Relaxed structures from a DFT study of an adlayer of TiCp on Al-terminated Al3Ti(110)

They can include metastable forms and reference structures, such as a clean host or a free molecule. Learned potentials proposed many of the starting structures, and made any amorphous part.

A slab (Al88C45H45Ti33, net moment 2.4 μB), relaxed in rev-vdW-DF2 with the first 64 atoms held:
211
Lattice="13.8447 0 0 -3.1364 13.4847 0 0 0 27.5" pbc="T T F"
Al 2.4 0.843 6
Al 9.322 0.843 6
Al 0.277 2.528 6
Al 7.2 2.528 6
Al 5.077 4.214 6
Al 11.999 4.214 6
Al 2.954 5.9 6
Al 9.877 5.9 6
Al 0.832 7.585 6
Al 7.754 7.585 6
Al -1.291 9.271 6
Al 5.631 9.271 6
Al 3.509 10.956 6
Al 10.431 10.956 6
Al 1.386 12.642 6
Al 8.309 12.642 6
Al 0 0 7.355
Ti 6.922 0 7.355
Al 4.8 1.686 7.355
Ti 11.722 1.686 7.355
Ti 2.677 3.371 7.355
Al 9.599 3.371 7.355
Al 0.554 5.057 7.355
Ti 7.477 5.057 7.355
Ti -1.568 6.742 7.355
Al 5.354 6.742 7.355
Ti 3.232 8.428 7.355
Al 10.154 8.428 7.355
Al 1.109 10.114 7.355
Ti 8.031 10.114 7.355
Ti -1.014 11.799 7.355
Al 5.909 11.799 7.355
Al 2.4 0.843 8.71
Al 9.322 0.843 8.71
Al 0.277 2.528 8.71
Al 7.2 2.528 8.71
Al 5.077 4.214 8.71
Al 11.999 4.214 8.71
Al 2.954 5.9 8.71
Al 9.877 5.9 8.71
Al 0.832 7.585 8.71
Al 7.754 7.585 8.71
Al -1.291 9.271 8.71
Al 5.631 9.271 8.71
Al 3.509 10.956 8.71
Al 10.431 10.956 8.71
Al 1.386 12.642 8.71
Al 8.309 12.642 8.71
Ti 0 0 10.066
Al 6.922 0 10.066
Ti 4.8 1.686 10.066
Al 11.722 1.686 10.066
Al 2.677 3.371 10.066
Ti 9.599 3.371 10.066
Ti 0.554 5.057 10.066
Al 7.477 5.057 10.066
Al -1.568 6.742 10.066
Ti 5.354 6.742 10.066
Al 3.232 8.428 10.066
Ti 10.154 8.428 10.066
Ti 1.109 10.114 10.066
Al 8.031 10.114 10.066
Al -1.014 11.799 10.066
Ti 5.909 11.799 10.066
Al 2.395 0.86 11.388
Al 9.313 0.854 11.351
Al 7.188 2.534 11.358
Al 5.068 4.216 11.405
Al 9.873 5.907 11.432
Al 0.844 7.578 11.441
Al 7.76 7.588 11.416
Al -1.295 9.258 11.402
Al 5.623 9.271 11.432
Al 10.41 10.931 11.373
Al 3.53 10.973 11.447
Al 8.271 12.627 11.432
Al 1.376 12.65 11.364
Al 0.273 2.528 11.505
Al 12.003 4.22 11.454
Al 2.986 5.913 11.468
Ti 11.697 1.665 12.737
Ti 8.012 10.122 12.744
Ti -1.074 11.782 12.746
Al 10.641 13.441 12.731
Ti 6.886 0.045 12.778
Al 0.559 5.05 12.839
Ti 7.499 5.054 12.778
Ti -1.539 6.732 12.813
Ti 3.23 8.482 12.828
Al 1.111 10.142 12.763
Ti 2.638 3.39 12.874
Al 9.622 3.378 12.947
Al 5.366 6.78 12.885
Al 10.185 8.442 12.944
Al 5.907 11.806 12.899
Al 4.722 1.677 12.964
Al 7.174 2.515 13.938
Al 2.219 0.83 14.012
Al 9.256 0.792 13.963
Al 5.121 4.259 14.007
Al -1.222 9.305 14.048
Al 10.391 10.968 14.012
Al 1.146 12.588 13.979
Al 9.913 5.904 14.103
Al 0.857 7.603 14.137
Al 7.777 7.722 14.07
Al 5.573 9.357 14.137
Al 3.445 11.14 14.148
Al 12.083 4.26 14.193
Al 3.014 5.963 14.202
Al 8.283 12.614 14.161
Al 0.17 2.438 14.33
Ti 11.463 1.655 15.469
Ti 1.015 4.797 15.545
H 6.115 6.297 15.476
Ti 1.208 10.246 15.491
Ti 10.548 13.336 15.466
H 5.247 2.724 15.702
Ti 2.856 13.474 15.662
H 8.765 2.986 15.862
H 10.668 8.174 16.003
H -0.735 12.069 16.207
H 3.164 1.055 16.282
Ti 8.28 6.265 16.268
H 6.83 11.308 16.271
H 8.798 0.307 16.385
H 1.024 7.359 16.395
H 11.015 10.358 16.378
C 9.469 2.45 16.499
H 7.152 4.023 16.549
C 5.858 5.852 16.453
C 5.188 2.019 16.607
Ti 4.219 4.2 16.612
Ti 3.962 10.452 16.636
C 9.534 1.042 16.713
C 1.016 8.396 16.72
C 11.037 11.389 16.724
C -1.675 12.251 16.724
C 4.127 1.027 16.781
C 10.063 7.739 16.799
H 6.402 8.698 16.857
C 6.466 4.704 17.061
H 4.242 7.193 17.131
H -1.167 8.817 17.053
C -0.131 9.138 17.138
H 8.444 9.24 17.065
C 6.202 10.926 17.078
H 0.792 2.342 17.171
C 10.539 3.05 17.188
H 10.71 4.116 17.214
H 11.198 5.891 17.244
H 3.183 8.621 17.233
C 2.187 9.098 17.16
C 6.381 1.512 17.319
C 8.873 8.283 17.341
H 7.334 2.017 17.433
C 0.854 3.408 17.351
C 2.062 4.187 17.444
C 4.869 6.338 17.35
C 10.323 6.502 17.442
C 5.975 9.548 17.381
C 9.996 12.036 17.443
C 10.656 0.783 17.545
H 12.556 3.999 17.455
C -0.253 4.279 17.504
C -2.009 13.407 17.469
H 9.01 11.617 17.63
C 4.634 0.001 17.655
H 1.792 0.749 17.696
C 1.639 5.537 17.74
C 0.23 5.582 17.742
C 11.28 2.024 17.834
C 0.328 10.29 17.808
C 1.744 10.282 17.847
H 2.984 3.595 17.907
H 2.29 6.386 17.911
H -0.385 6.465 17.898
H 7.81 13.296 17.922
C 10.493 13.279 17.904
C 5.989 0.312 18.021
C 5.463 11.701 18.019
H 0.907 12.673 18.051
H 5.467 12.778 18.114
C 5.774 4.439 18.298
C 8.376 7.368 18.312
H -0.314 11.046 18.251
C 9.275 6.262 18.374
H 2.356 10.987 18.41
H 13.105 0.499 18.536
H 12.143 2.182 18.472
C 4.815 5.493 18.476
C 5.117 9.485 18.509
Ti 4.658 2.087 18.683
H 3.449 13.261 18.752
H 7.467 7.486 18.9
C 4.799 10.808 18.895
H 9.176 5.392 19.021
H 4.766 8.578 18.997
H 6.152 3.757 19.08
H 4.137 5.592 19.319
H 1.79 1.603 19.688
H 4.167 11.086 19.738
C 2.784 1.812 20.074
H 2.781 4.04 20.211
C 3.309 3.102 20.364
H 0.521 13.258 20.387
C 3.762 0.853 20.461
C 4.602 2.935 20.926
C 4.897 1.548 20.972
H 5.265 3.735 21.251
H 5.806 1.099 21.366

A slab (Al88C45H45Ti33, net moment 2.2 μB), relaxed in rev-vdW-DF2 with the first 64 atoms held:
211
Lattice="13.8447 0 0 -3.1364 13.4847 0 0 0 27.5" pbc="T T F"
Al 2.4 0.843 6
Al 9.322 0.843 6
Al 0.277 2.528 6
Al 7.2 2.528 6
Al 5.077 4.214 6
Al 11.999 4.214 6
Al 2.954 5.9 6
Al 9.877 5.9 6
Al 0.832 7.585 6
Al 7.754 7.585 6
Al -1.291 9.271 6
Al 5.631 9.271 6
Al 3.509 10.956 6
Al 10.431 10.956 6
Al 1.386 12.642 6
Al 8.309 12.642 6
Al 0 0 7.355
Ti 6.922 0 7.355
Al 4.8 1.686 7.355
Ti 11.722 1.686 7.355
Ti 2.677 3.371 7.355
Al 9.599 3.371 7.355
Al 0.554 5.057 7.355
Ti 7.477 5.057 7.355
Ti -1.568 6.742 7.355
Al 5.354 6.742 7.355
Ti 3.232 8.428 7.355
Al 10.154 8.428 7.355
Al 1.109 10.114 7.355
Ti 8.031 10.114 7.355
Ti -1.014 11.799 7.355
Al 5.909 11.799 7.355
Al 2.4 0.843 8.71
Al 9.322 0.843 8.71
Al 0.277 2.528 8.71
Al 7.2 2.528 8.71
Al 5.077 4.214 8.71
Al 11.999 4.214 8.71
Al 2.954 5.9 8.71
Al 9.877 5.9 8.71
Al 0.832 7.585 8.71
Al 7.754 7.585 8.71
Al -1.291 9.271 8.71
Al 5.631 9.271 8.71
Al 3.509 10.956 8.71
Al 10.431 10.956 8.71
Al 1.386 12.642 8.71
Al 8.309 12.642 8.71
Ti 0 0 10.066
Al 6.922 0 10.066
Ti 4.8 1.686 10.066
Al 11.722 1.686 10.066
Al 2.677 3.371 10.066
Ti 9.599 3.371 10.066
Ti 0.554 5.057 10.066
Al 7.477 5.057 10.066
Al -1.568 6.742 10.066
Ti 5.354 6.742 10.066
Al 3.232 8.428 10.066
Ti 10.154 8.428 10.066
Ti 1.109 10.114 10.066
Al 8.031 10.114 10.066
Al -1.014 11.799 10.066
Ti 5.909 11.799 10.066
Al 5.074 4.205 11.341
Al 9.319 0.841 11.448
Al 0.269 2.536 11.427
Al 7.182 2.523 11.405
Al 11.979 4.221 11.393
Al 2.976 5.881 11.411
Al 9.871 5.91 11.41
Al 0.849 7.593 11.359
Al 7.761 7.588 11.385
Al -1.289 9.278 11.372
Al 5.639 9.265 11.377
Al 3.523 10.946 11.359
Al 10.427 10.96 11.435
Al 1.369 12.638 11.37
Al 8.318 12.64 11.4
Al 2.383 0.854 11.55
Ti 3.258 8.399 12.734
Ti 3.749 13.469 12.699
Ti 11.703 1.694 12.832
Al 9.561 3.334 12.815
Ti 7.474 5.02 12.842
Al 0.553 5.097 12.786
Ti -1.552 6.769 12.769
Al 1.146 10.118 12.77
Ti 8.038 10.106 12.792
Ti -0.983 11.824 12.831
Al 0.009 0.011 12.881
Al 4.746 1.635 12.917
Ti 2.652 3.379 12.858
Al 5.359 6.712 12.944
Al 10.19 8.419 12.939
Al 5.926 11.849 12.988
Al 5.039 4.15 13.926
Al 11.955 4.252 14.024
Al 0.853 7.638 14
Al 7.804 7.628 13.992
Al 5.643 9.228 13.973
Al -1.171 9.34 14.002
Al 3.564 10.82 13.95
Al 1.388 12.571 14.008
Al 7.163 2.432 14.065
Al 0.261 2.54 14.099
Al 2.935 5.867 14.062
Al 9.878 5.886 14.064
Al 10.535 10.953 14.102
Al 8.316 12.59 14.051
Al 9.269 0.903 14.181
Al 2.29 0.871 14.631
Ti 3.736 12.929 15.415
Ti 0.585 5.407 15.524
Ti 9.125 3.678 15.577
Ti 1.515 10.111 15.575
H 11.199 8.128 15.686
H 6.992 10.503 15.704
Ti 10.369 13.185 15.667
Ti 2.918 3.799 15.949
H 5.33 5.905 15.905
H 4.509 0.901 15.951
C 1.284 7.718 16.041
H 5.865 3.28 16.054
H -0.562 2.681 16.201
H 6.399 7.891 16.248
Ti 9.074 10.203 16.16
H 7.212 12.996 16.178
H 3.509 7.821 16.285
H 11.489 1.9 16.356
H 11.593 4.784 16.371
H 1.569 6.592 16.445
C 4.811 5.186 16.539
H 8.849 7.26 16.544
C 2.575 8.36 16.474
C 10.65 8.568 16.519
Ti 4.193 10.09 16.476
C 8.228 13.182 16.544
C -0.343 3.658 16.615
C 5.064 3.785 16.59
H -0.799 8.324 16.649
C 5.109 0.345 16.718
C 6.632 10.093 16.686
C 11.893 0.996 16.801
C 12.599 4.738 16.76
C 0.263 8.494 16.758
C 2.065 12.367 16.769
C 6.147 8.751 16.868
H 1.148 11.745 16.914
C 9.395 8.086 16.984
C 6.343 0.871 17.231
H 6.633 1.904 17.194
C 0.902 4.018 17.215
H 7.652 5.855 17.336
H -1.897 10.243 17.259
C 9.04 12.233 17.267
C 11.051 9.637 17.373
C 3.349 12.074 17.412
H 1.637 3.18 17.463
C 8.303 4.997 17.48
C 9.716 4.988 17.54
C 3.857 5.483 17.549
H 10.351 5.864 17.487
Ti 3.13 1.079 17.634
C 4.253 3.201 17.637
C -0.641 5.712 17.584
C 2.295 9.214 17.616
C 12.972 0.87 17.706
C 7.854 3.679 17.704
H 3.422 6.456 17.748
C 0.862 9.365 17.685
H 8.582 11.31 17.703
C 4.001 13.326 17.718
C 10.13 3.649 17.785
C 6.118 10.875 17.755
C 8.98 2.835 17.868
H 11.146 3.311 17.942
H 6.817 3.435 17.862
C 0.674 5.285 17.872
H -1.105 6.636 17.917
H 6.301 11.933 17.903
C 10.029 12.985 17.982
H -0.276 1.692 18.086
H 8.978 1.769 18.068
C 5.416 8.711 18.074
C 9.026 8.841 18.13
H 3.47 11.2 18.072
H 4.624 2.324 18.212
C 3.566 4.307 18.246
H 4.959 13.437 18.218
C 10.066 9.769 18.378
H 0.342 9.982 18.419
H 1.384 5.835 18.483
H 4.972 7.823 18.517
H 2.909 9.352 18.507
C 5.394 10.022 18.623
H 10.781 12.55 18.625
H 8.124 8.717 18.724
H -1.139 11.923 18.874
H 2.861 4.227 19.068
H 10.068 10.5 19.184
H 1.495 12.287 19.248
C -0.667 12.844 19.209
C 0.718 13.026 19.416
C 1.818 0.585 19.538
H 0.751 0.768 19.573
H 4.928 10.317 19.563
C 4.074 0.87 19.849
C 2.807 1.518 19.933
H 5.041 1.301 20.104
H 2.619 2.522 20.302

A slab (Al88C45H45Ti33, net moment 1.2 μB), relaxed in rev-vdW-DF2 with the first 64 atoms held:
211
Lattice="13.8447 0 0 -3.1364 13.4847 0 0 0 27.5" pbc="T T F"
Al 2.4 0.843 6
Al 9.322 0.843 6
Al 0.277 2.528 6
Al 7.2 2.528 6
Al 5.077 4.214 6
Al 11.999 4.214 6
Al 2.954 5.9 6
Al 9.877 5.9 6
Al 0.832 7.585 6
Al 7.754 7.585 6
Al -1.291 9.271 6
Al 5.631 9.271 6
Al 3.509 10.956 6
Al 10.431 10.956 6
Al 1.386 12.642 6
Al 8.309 12.642 6
Al 0 0 7.355
Ti 6.922 0 7.355
Al 4.8 1.686 7.355
Ti 11.722 1.686 7.355
Ti 2.677 3.371 7.355
Al 9.599 3.371 7.355
Al 0.554 5.057 7.355
Ti 7.477 5.057 7.355
Ti -1.568 6.742 7.355
Al 5.354 6.742 7.355
Ti 3.232 8.428 7.355
Al 10.154 8.428 7.355
Al 1.109 10.114 7.355
Ti 8.031 10.114 7.355
Ti -1.014 11.799 7.355
Al 5.909 11.799 7.355
Al 2.4 0.843 8.71
Al 9.322 0.843 8.71
Al 0.277 2.528 8.71
Al 7.2 2.528 8.71
Al 5.077 4.214 8.71
Al 11.999 4.214 8.71
Al 2.954 5.9 8.71
Al 9.877 5.9 8.71
Al 0.832 7.585 8.71
Al 7.754 7.585 8.71
Al -1.291 9.271 8.71
Al 5.631 9.271 8.71
Al 3.509 10.956 8.71
Al 10.431 10.956 8.71
Al 1.386 12.642 8.71
Al 8.309 12.642 8.71
Ti 0 0 10.066
Al 6.922 0 10.066
Ti 4.8 1.686 10.066
Al 11.722 1.686 10.066
Al 2.677 3.371 10.066
Ti 9.599 3.371 10.066
Ti 0.554 5.057 10.066
Al 7.477 5.057 10.066
Al -1.568 6.742 10.066
Ti 5.354 6.742 10.066
Al 3.232 8.428 10.066
Ti 10.154 8.428 10.066
Ti 1.109 10.114 10.066
Al 8.031 10.114 10.066
Al -1.014 11.799 10.066
Ti 5.909 11.799 10.066
Al 2.388 0.85 11.385
Al 9.321 0.84 11.371
Al 0.268 2.512 11.43
Al 7.202 2.536 11.386
Al 5.067 4.211 11.384
Al 12 4.209 11.432
Al 9.88 5.912 11.357
Al 0.834 7.579 11.445
Al 7.758 7.59 11.421
Al -1.303 9.263 11.408
Al 5.612 9.275 11.418
Al 10.414 10.946 11.429
Al 8.302 12.632 11.403
Al 1.387 12.662 11.431
Al 2.972 5.904 11.461
Al 3.525 10.98 11.477
Al 1.12 10.137 12.744
Ti 6.927 0.06 12.775
Ti 11.705 1.669 12.752
Al 0.562 5.047 12.763
Ti 7.531 5.066 12.783
Ti -1.561 6.718 12.79
Al 5.35 6.775 12.848
Ti 3.208 8.459 12.842
Ti 8.005 10.1 12.793
Ti -1.046 11.778 12.781
Al 4.783 1.67 12.926
Ti 2.662 3.384 12.904
Al 9.64 3.356 12.944
Al 10.171 8.439 12.945
Al 5.879 11.796 12.883
Al 10.696 13.47 12.943
Al 2.37 0.841 14.011
Al 9.262 0.797 14.017
Al 7.242 2.567 13.994
Al 5.159 4.219 13.976
Al 9.929 5.908 13.965
Al 8.276 12.596 14.027
Al 0.196 2.453 14.106
Al 12.08 4.21 14.109
Al 7.719 7.693 14.102
Al -1.213 9.283 14.064
Al 5.544 9.335 14.098
Al 10.402 10.95 14.11
Al 1.25 12.573 14.092
Al 2.957 5.926 14.207
Al 0.801 7.516 14.158
Al 3.509 11.173 14.249
Ti 0.86 4.732 15.422
H 5.822 6.265 15.379
Ti 1.349 9.974 15.413
Ti 11.399 1.276 15.584
Ti 7.765 5.553 15.71
H 4.562 1.762 15.799
H 10.605 7.004 15.969
H 6.583 11.203 16.074
C 5.431 5.652 16.23
H 8.705 0.029 16.335
H 6.577 3.683 16.265
Ti 3.695 4.145 16.293
H -1.944 11.552 16.288
C 9.761 6.567 16.51
Ti 8.84 11.707 16.493
H 8.792 2.727 16.644
H 6.513 8.553 16.614
Ti 2.195 12.305 16.602
C 9.541 0.616 16.722
C 4.779 1.226 16.732
C 5.858 4.368 16.743
H 10.393 4.459 16.738
Ti 3.945 10.21 16.705
H 10.59 9.217 16.753
H 0.426 2.092 16.889
H 12.161 3.769 16.904
H 0.653 7.451 16.871
H 8.472 8.351 16.897
H 6.978 1.585 16.955
C 9.526 2.01 17.011
C 9.713 5.245 17.033
H 3.982 7.132 16.985
C 8.642 7.29 17.029
C 0.859 8.497 17.047
H -1.156 9.421 17.007
C 6.234 10.748 17.024
C 11.091 11.393 16.999
C 0.45 3.167 17.059
C -0.662 4.044 17.109
C -0.082 9.533 17.083
C 4.497 6.192 17.155
C 6.097 9.338 17.239
C 10.752 0.065 17.312
H 2.806 0.252 17.274
C 6.075 1.108 17.325
C 10.428 10.156 17.277
C 1.626 3.941 17.355
C 2.168 9.034 17.376
C 0.596 10.781 17.403
C 3.841 0.465 17.533
C -0.219 5.33 17.499
H -0.858 6.206 17.605
C 1.176 5.275 17.693
C 10.651 2.313 17.809
H 2.546 3.413 17.775
H 2.896 8.366 17.85
H -0.014 11.567 17.842
H 7.618 12.53 17.776
C 8.589 5.141 17.879
C 7.925 6.404 17.878
C 1.99 10.448 17.895
C 10.585 12.366 17.903
C 11.416 1.153 17.988
C 5.171 4.111 17.999
H 1.807 6.098 18.007
C 5.472 11.408 18.049
H -2.938 13.403 17.956
H 10.881 3.276 18.249
C 4.347 5.291 18.223
H 5.389 12.475 18.203
C 9.523 10.368 18.345
H 8.27 4.251 18.418
H 7.011 6.637 18.42
C 5.331 9.144 18.412
C 5.995 0.292 18.494
H 12.325 1.087 18.578
C 1.484 13.344 18.608
C 9.621 11.728 18.737
H 5.786 3.57 18.82
H 8.854 9.63 18.781
Ti 4.533 2.082 18.918
H 5.073 8.183 18.851
C 4.942 10.412 18.904
H 2.21 10.648 18.959
H 6.814 0.014 19.149
H 3.656 5.419 19.05
H 1.097 12.666 19.357
H 9.05 12.198 19.536
H 4.334 10.592 19.788
H 2.238 3.916 19.952
H 1.838 1.266 20.127
C 2.956 3.195 20.334
C 2.745 1.794 20.413
C 4.251 3.474 20.831
H 4.721 4.454 20.877
C 3.913 1.219 20.996
H 4.05 0.173 21.25
C 4.864 2.252 21.229
H 5.837 2.143 21.7

A slab (Al88C45H45Ti33, net moment 3.3 μB), relaxed in rev-vdW-DF2 with the first 64 atoms held:
211
Lattice="13.8447 0 0 -3.1364 13.4847 0 0 0 27.5" pbc="T T F"
Al 2.4 0.843 6
Al 9.322 0.843 6
Al 0.277 2.528 6
Al 7.2 2.528 6
Al 5.077 4.214 6
Al 11.999 4.214 6
Al 2.954 5.9 6
Al 9.877 5.9 6
Al 0.832 7.585 6
Al 7.754 7.585 6
Al -1.291 9.271 6
Al 5.631 9.271 6
Al 3.509 10.956 6
Al 10.431 10.956 6
Al 1.386 12.642 6
Al 8.309 12.642 6
Al 0 0 7.355
Ti 6.922 0 7.355
Al 4.8 1.686 7.355
Ti 11.722 1.686 7.355
Ti 2.677 3.371 7.355
Al 9.599 3.371 7.355
Al 0.554 5.057 7.355
Ti 7.477 5.057 7.355
Ti -1.568 6.742 7.355
Al 5.354 6.742 7.355
Ti 3.232 8.428 7.355
Al 10.154 8.428 7.355
Al 1.109 10.114 7.355
Ti 8.031 10.114 7.355
Ti -1.014 11.799 7.355
Al 5.909 11.799 7.355
Al 2.4 0.843 8.71
Al 9.322 0.843 8.71
Al 0.277 2.528 8.71
Al 7.2 2.528 8.71
Al 5.077 4.214 8.71
Al 11.999 4.214 8.71
Al 2.954 5.9 8.71
Al 9.877 5.9 8.71
Al 0.832 7.585 8.71
Al 7.754 7.585 8.71
Al -1.291 9.271 8.71
Al 5.631 9.271 8.71
Al 3.509 10.956 8.71
Al 10.431 10.956 8.71
Al 1.386 12.642 8.71
Al 8.309 12.642 8.71
Ti 0 0 10.066
Al 6.922 0 10.066
Ti 4.8 1.686 10.066
Al 11.722 1.686 10.066
Al 2.677 3.371 10.066
Ti 9.599 3.371 10.066
Ti 0.554 5.057 10.066
Al 7.477 5.057 10.066
Al -1.568 6.742 10.066
Ti 5.354 6.742 10.066
Al 3.232 8.428 10.066
Ti 10.154 8.428 10.066
Ti 1.109 10.114 10.066
Al 8.031 10.114 10.066
Al -1.014 11.799 10.066
Ti 5.909 11.799 10.066
Al 2.388 0.848 11.385
Al 9.323 0.838 11.372
Al 0.268 2.51 11.428
Al 7.203 2.534 11.387
Al 5.067 4.209 11.383
Al 12 4.206 11.43
Al 9.881 5.911 11.356
Al 0.834 7.576 11.444
Al 7.758 7.588 11.422
Al -1.302 9.261 11.407
Al 5.613 9.272 11.418
Al 10.414 10.944 11.429
Al 8.302 12.629 11.403
Al 1.388 12.66 11.432
Al 2.972 5.902 11.461
Al 3.526 10.978 11.477
Al 1.121 10.133 12.744
Ti 6.93 0.056 12.775
Ti 11.707 1.664 12.753
Al 0.564 5.042 12.761
Ti 7.532 5.061 12.781
Ti -1.56 6.713 12.79
Al 5.351 6.77 12.848
Ti 3.209 8.455 12.844
Ti 8.008 10.092 12.794
Ti -1.044 11.774 12.78
Al 4.786 1.665 12.927
Ti 2.664 3.379 12.905
Al 9.642 3.351 12.942
Al 10.172 8.432 12.947
Al 5.879 11.789 12.883
Al 10.698 13.465 12.943
Al 2.373 0.836 14.011
Al 9.267 0.79 14.017
Al 7.247 2.562 13.997
Al 5.161 4.214 13.973
Al 9.931 5.902 13.964
Al 8.279 12.584 14.027
Al 0.197 2.446 14.103
Al 12.082 4.204 14.105
Al 7.72 7.68 14.105
Al -1.209 9.277 14.061
Al 5.547 9.325 14.097
Al 10.407 10.943 14.11
Al 1.253 12.566 14.094
Al 2.957 5.918 14.208
Al 0.801 7.508 14.155
Al 3.513 11.167 14.252
Ti 0.858 4.721 15.419
H 5.826 6.244 15.387
Ti 1.358 9.956 15.412
Ti 11.406 1.254 15.59
Ti 7.762 5.523 15.702
H 4.563 1.736 15.797
H 10.61 6.962 15.976
H 6.59 11.179 16.074
C 5.428 5.625 16.233
H 6.568 3.652 16.263
Ti 3.689 4.122 16.285
H -1.937 11.517 16.284
H 5.577 13.483 16.338
C 9.761 6.525 16.509
Ti 8.846 11.68 16.489
H 6.523 8.528 16.606
Ti 2.195 12.283 16.603
C 9.55 0.585 16.727
C 4.778 1.197 16.728
H 8.796 2.693 16.656
C 5.851 4.338 16.742
H 10.382 4.411 16.724
H 10.59 9.184 16.739
Ti 3.95 10.184 16.7
H 0.414 2.071 16.873
H 12.154 3.757 16.892
H 0.662 7.423 16.859
H 8.478 8.312 16.907
H 6.975 1.56 16.959
C 9.533 1.978 17.019
C 0.442 3.146 17.045
C 9.707 5.2 17.024
H 3.981 7.104 16.988
C 8.644 7.25 17.032
C 0.867 8.469 17.038
H -1.15 9.388 16.998
C 6.24 10.721 17.022
C 11.096 11.359 16.992
C -0.669 4.026 17.1
C -0.076 9.503 17.078
C 4.494 6.164 17.157
C 6.104 9.31 17.233
C 10.762 0.034 17.313
H 2.805 0.22 17.263
C 6.073 1.082 17.326
C 1.619 3.915 17.347
C 10.43 10.121 17.267
C 2.174 9.006 17.372
C 0.597 10.751 17.404
C 3.838 0.434 17.527
C -0.223 5.308 17.501
H -0.859 6.184 17.612
C 1.173 5.247 17.694
C 10.66 2.281 17.814
H 2.538 3.38 17.763
H -0.014 11.534 17.846
H 7.629 12.498 17.777
C 8.583 5.096 17.87
C 7.924 6.362 17.876
H 2.898 8.337 17.851
C 1.993 10.419 17.89
C 10.591 12.329 17.9
C 11.426 1.121 17.991
C 5.162 4.079 17.997
H 1.805 6.068 18.011
H -2.929 13.366 17.957
C 5.481 11.376 18.051
C 4.339 5.261 18.222
H 5.397 12.444 18.209
H 10.891 3.244 18.254
C 9.527 10.332 18.337
H 8.261 4.205 18.407
H 7.01 6.595 18.418
C 5.337 9.112 18.404
C 5.99 0.266 18.495
H 12.335 1.055 18.581
C 1.479 13.315 18.605
C 9.627 11.69 18.733
H 5.775 3.54 18.82
H 5.079 8.149 18.84
H 8.859 9.593 18.774
Ti 4.522 2.05 18.914
C 4.95 10.378 18.902
H 3.648 5.388 19.049
H 2.217 10.621 18.953
H 3.672 13.47 19.151
H 1.092 12.636 19.352
H 9.058 12.159 19.534
H 4.343 10.556 19.788
H 2.229 3.893 19.94
H 1.813 1.245 20.099
C 2.941 3.166 20.324
C 2.721 1.766 20.395
C 4.234 3.436 20.831
H 4.709 4.412 20.884
C 3.881 1.183 20.984
H 4.01 0.135 21.236
C 4.837 2.209 21.228
H 5.806 2.092 21.705
